Relaxed structures: Fm-3m NaCl(100) on Fm-3m Li2S(110)

3 cells of NaCl(100) on 2 of Li2S(110), with [011] along [1-10]; the film is strained by +1.9% and −3.9% in the plane and +0.6% along its normal. The learned potential PET-MAD placed the film on the substrate, for up to three pairs of terminations. DFT then relaxed up to 6 Å on each side of the interface, with the rest of the substrate held and the rest of the film rigid, and the same atoms of each slab alone.

The interface (21 Cl, 36 Li, 21 Na and 18 S atoms), relaxed in r2SCAN+rVV10:
96
Lattice="4.0021 0 0 0 11.3196 0 0 0 50.4" pbc="T T F"
S 0.004 0 7.536
S 0.004 5.66 7.536
Li 2.003 1.264 7.606
Li 2.004 4.395 7.6
Li 2.003 6.924 7.606
Li 2.004 10.054 7.6
Li 0.001 1.399 9.508
S 2.002 2.831 9.466
Li 0 4.262 9.509
Li 0.001 7.059 9.508
S 2.002 8.49 9.466
Li 0 9.922 9.509
S 0.001 0 11.514
Li 2.001 1.413 11.496
Li 2.003 4.248 11.496
S 0.001 5.66 11.514
Li 2.001 7.073 11.496
Li 2.003 9.908 11.496
Li 0 1.415 13.487
S 2.001 2.83 13.487
Li 0 4.245 13.487
Li 0 7.075 13.487
S 2.001 8.49 13.487
Li 0 9.905 13.487
S 0 0 15.489
Li 2.001 1.415 15.489
Li 2.001 4.245 15.489
S 0 5.66 15.489
Li 2.001 7.075 15.489
Li 2.001 9.905 15.489
Li 0 1.415 17.49
S 2.001 2.83 17.49
Li 0 4.245 17.49
Li 0 7.075 17.49
S 2.001 8.49 17.49
Li 0 9.905 17.49
S 0 0.024 19.47
Li 2.001 1.428 19.528
Li 2.001 4.224 19.529
S 0 5.627 19.47
Li 2.001 7.046 19.465
Li 2.001 9.925 19.466
Li 4.001 7.08 21.419
S 2.001 8.482 21.43
Li 4.002 9.882 21.417
Li 4.001 1.392 21.536
Li 0 4.249 21.534
S 2.001 2.819 21.646
S 4.001 5.758 23.378
Li 2 7.087 23.403
Li 2 9.868 23.401
S 4.001 11.197 23.383
Li 2 1.172 23.55
Li 2 4.46 23.556
Cl 1.998 8.455 25.637
Na 3.999 6.472 26.003
Na 3.999 10.426 26.004
Cl 1.998 0.997 26.223
Cl 1.998 4.564 26.202
Na 3.999 2.777 26.274
Cl 3.997 6.574 28.823
Na 1.996 8.433 28.833
Cl 3.997 10.289 28.828
Na 1.996 0.886 28.941
Na 1.996 4.658 28.933
Cl 3.997 2.774 28.995
Cl 1.996 0.884 31.696
Na 3.997 2.771 31.696
Cl 1.996 4.657 31.696
Na 3.997 6.544 31.696
Cl 1.996 8.43 31.696
Na 3.997 10.317 31.696
Na 1.996 0.884 34.487
Cl 3.997 2.771 34.487
Na 1.996 4.657 34.487
Cl 3.997 6.544 34.487
Na 1.996 8.43 34.487
Cl 3.997 10.317 34.487
Cl 1.996 0.884 37.278
Na 3.997 2.771 37.278
Cl 1.996 4.657 37.278
Na 3.997 6.544 37.278
Cl 1.996 8.43 37.278
Na 3.997 10.317 37.278
Na 2.005 0.89 40.086
Cl 3.999 2.772 40.056
Na 2.005 4.663 40.086
Cl 3.999 6.545 40.056
Na 2.005 8.436 40.086
Cl 3.999 10.318 40.056
Na 3.999 2.771 42.803
Na 3.999 6.544 42.803
Na 3.999 10.317 42.803
Cl 1.998 0.883 42.912
Cl 1.998 4.656 42.912
Cl 1.998 8.429 42.912

The strained slab of Fm-3m NaCl(100) alone (21 Cl and 21 Na atoms), relaxed in r2SCAN+rVV10:
42
Lattice="4.0021 0 0 0 11.3196 0 0 0 30.24" pbc="T T F"
Cl 1.993 0.841 6.699
Cl 1.994 4.624 6.701
Cl 1.993 8.393 6.708
Na 3.996 2.734 6.819
Na 3.994 6.512 6.81
Na 3.994 10.27 6.811
Na 1.991 0.846 9.513
Na 1.991 4.625 9.517
Na 1.99 8.396 9.518
Cl 3.992 10.281 9.549
Cl 3.992 2.734 9.55
Cl 3.992 6.506 9.552
Cl 1.992 0.844 12.326
Na 3.994 2.73 12.326
Cl 1.992 4.617 12.326
Na 3.994 6.503 12.326
Cl 1.992 8.39 12.326
Na 3.994 10.277 12.326
Na 1.992 0.844 15.117
Cl 3.994 2.73 15.117
Na 1.992 4.617 15.117
Cl 3.994 6.503 15.117
Na 1.992 8.39 15.117
Cl 3.994 10.277 15.117
Cl 1.992 0.844 17.908
Na 3.994 2.73 17.908
Cl 1.992 4.617 17.908
Na 3.994 6.503 17.908
Cl 1.992 8.39 17.908
Na 3.994 10.277 17.908
Na 2.002 0.849 20.716
Cl 3.996 2.731 20.685
Na 2.002 4.623 20.716
Cl 3.996 6.504 20.685
Na 2.002 8.396 20.716
Cl 3.996 10.278 20.685
Na 3.995 2.73 23.432
Na 3.995 6.503 23.432
Na 3.995 10.277 23.432
Cl 1.994 0.842 23.541
Cl 1.994 4.615 23.541
Cl 1.994 8.389 23.541
